Relaxed point defects in InIrO4 (P2/c)

Each is one defect in a periodic cell, named by the atoms that it adds and removes. Nearby atoms may have rearranged, and its site needn't be the most stable one. Unless it was free, the lattice is the bulk crystal's, which may come from another functional.

One O vacancy (In16Ir16O63, net moment 0.5 μB), relaxed in r2SCAN:
95
Lattice="8.9787 0 5.3025 8.4733 0 15.9166 0 -11.5353 0" pbc="T T T"
In 2.23 -1.952 1.328
O 3.393 -10.944 2.97
O 3.462 -5.181 2.963
O 3.276 -7.964 3.113
O 3.282 -2.138 3.167
Ir 4.418 -6.593 3.989
In 2.13 -3.815 3.988
In 6.746 -3.817 3.99
Ir 4.417 -0.822 3.993
In 2.245 -9.557 4.09
O 5.543 -7.9 4.784
O 5.575 -2.125 4.795
O 5.345 -10.902 4.962
O 5.361 -5.154 4.966
O 7.924 -0.656 5.545
O 3.324 -6.335 5.617
O 7.936 -6.35 5.635
O 3.349 -0.565 5.66
O 7.739 -9.414 5.807
O 3.179 -3.594 5.81
O 7.779 -3.605 5.82
O 3.218 -9.309 5.882
Ir 8.76 -10.816 6.578
In 6.616 -7.715 6.64
Ir 4.299 -4.933 6.638
Ir 8.909 -4.942 6.643
Ir 4.312 -10.697 6.682
In 6.577 -1.991 6.662
O 5.444 -9.395 7.461
O 5.428 -3.647 7.471
O 10.042 -3.639 7.454
O 5.237 -6.388 7.615
O 9.855 -6.417 7.601
O 9.825 -0.578 7.598
O 5.256 -0.612 7.662
O 7.839 -10.925 8.314
O 7.832 -5.207 8.292
O 7.749 -8.003 8.407
O 7.66 -2.151 8.472
In 6.494 -9.565 9.306
Ir 8.805 -6.615 9.297
In 6.525 -3.807 9.302
Ir 8.806 -0.814 9.3
O 9.944 -7.926 10.088
O 9.938 -2.123 10.095
O 9.761 -10.88 10.234
O 9.736 -5.159 10.291
O 7.717 -6.351 10.931
O 7.72 -0.57 10.939
O 7.523 -9.348 11.127
O 7.542 -3.592 11.139
Ir 8.673 -10.674 11.934
In 6.369 -7.697 11.947
In 11.001 -1.954 11.941
In 10.989 -7.694 11.972
Ir 8.67 -4.926 11.952
O 9.8 -9.381 12.755
O 9.805 -3.627 12.753
O 9.6 -6.378 12.946
O 9.64 -0.593 12.917
O 7.572 -10.954 13.544
O 12.192 -10.933 13.607
O 7.572 -5.187 13.577
O 12.193 -5.181 13.574
O 7.427 -2.174 13.742
O 7.394 -7.931 13.788
O 12.013 -7.918 13.813
O 12.037 -2.153 13.779
Ir 8.553 -0.865 14.529
In 10.813 -9.578 14.621
Ir 8.525 -6.604 14.608
Ir 13.169 -6.584 14.591
In 10.861 -3.813 14.606
Ir 13.151 -0.825 14.619
O 14.292 -7.891 15.405
O 9.674 -2.174 15.405
O 14.285 -2.135 15.408
O 9.633 -7.931 15.477
O 9.42 -10.954 15.554
O 14.065 -10.898 15.597
O 9.469 -5.165 15.582
O 14.116 -5.134 15.58
O 12.074 -6.277 16.197
O 12.047 -0.576 16.245
O 11.912 -3.582 16.434
O 11.733 -9.397 16.507
In 10.813 -7.584 17.205
Ir 13.05 -4.9 17.25
In 15.328 -1.924 17.237
Ir 12.982 -10.687 17.274
O 14.114 -9.376 18.046
O 14.166 -3.598 18.076
O 13.958 -6.375 18.211
O 13.958 -0.589 18.244
In 15.195 -9.593 19.865
